Relaxed crystal structures

Eu2Cu3P4 (P-4m2), relaxed in r2SCAN:
{"group": "P-4m2", "cell": {"a": 4.027, "c": 9.508}, "sites": [["Eu", "2g", 0, 0.5, 0.2646], ["Cu", "1a", 0, 0, 0], ["Cu", "1b", 0.5, 0.5, 0], ["Cu", "1c", 0.5, 0.5, 0.5], ["P", "2g", 0, 0.5, 0.6288], ["P", "2g", 0, 0.5, 0.8663]]}

NiCu2Zn3 (P-3m1), relaxed in r2SCAN:
{"group": "P-3m1", "cell": {"a": 4.093, "c": 5.017}, "sites": [["Ni", "1a", 0, 0, 0], ["Cu", "2d", "1/3", "2/3", 0.3307], ["Zn", "1b", 0, 0, 0.5], ["Zn", "2d", "1/3", "2/3", 0.8364]]}

NiCu3Zn (Cmmm), relaxed in r2SCAN:
{"group": "Cmmm", "cell": {"a": 3.54, "b": 18.289, "c": 3.555}, "sites": [["Cu", "2b", 0.5, 0, 0], ["Cu", "2d", 0, 0, 0.5], ["Ni", "4i", 0, 0.0997, 0], ["Zn", "4j", 0, 0.3993, 0.5], ["Cu", "4i", 0, 0.2988, 0], ["Cu", "4j", 0, 0.1997, 0.5]]}

NiCu2Zn3 (P4/mmm), relaxed in r2SCAN:
{"group": "P4/mmm", "cell": {"a": 2.876, "c": 8.811}, "sites": [["Ni", "1a", 0, 0, 0], ["Cu", "2g", 0, 0, 0.3282], ["Zn", "2h", 0.5, 0.5, 0.1591], ["Zn", "1d", 0.5, 0.5, 0.5]]}

Ni2Cu5Zn4 (C2/m), relaxed in r2SCAN:
{"group": "C2/m", "cell": {"a": 7.895, "b": 3.631, "c": 9.52, "beta": 107.04}, "sites": [["Cu", "2a", 0, 0, 0], ["Cu", "4i", 0.729, 0, 0.0886], ["Zn", "4i", 0.4607, 0, 0.1818], ["Ni", "4i", 0.1837, 0, 0.2676], ["Zn", "4i", 0.9053, 0, 0.3629], ["Cu", "4i", 0.6383, 0, 0.454]]}

Ni2Cu5Zn4 (Immm), relaxed in r2SCAN:
{"group": "Immm", "cell": {"a": 2.62, "b": 3.455, "c": 28.773}, "sites": [["Cu", "2a", 0, 0, 0], ["Cu", "4i", 0, 0, 0.4555], ["Zn", "4i", 0, 0, 0.0909], ["Ni", "4i", 0, 0, 0.3646], ["Zn", "4i", 0, 0, 0.1813], ["Cu", "4i", 0, 0, 0.2733]]}

Ni2Cu5Zn4 (I4/mmm), relaxed in r2SCAN:
{"group": "I4/mmm", "cell": {"a": 2.63, "c": 37.759}, "sites": [["Cu", "2a", 0, 0, 0], ["Zn", "4e", 0, 0, 0.4524], ["Ni", "4e", 0, 0, 0.0917], ["Zn", "4e", 0, 0, 0.3641], ["Cu", "4e", 0, 0, 0.1831], ["Cu", "4e", 0, 0, 0.2722]]}
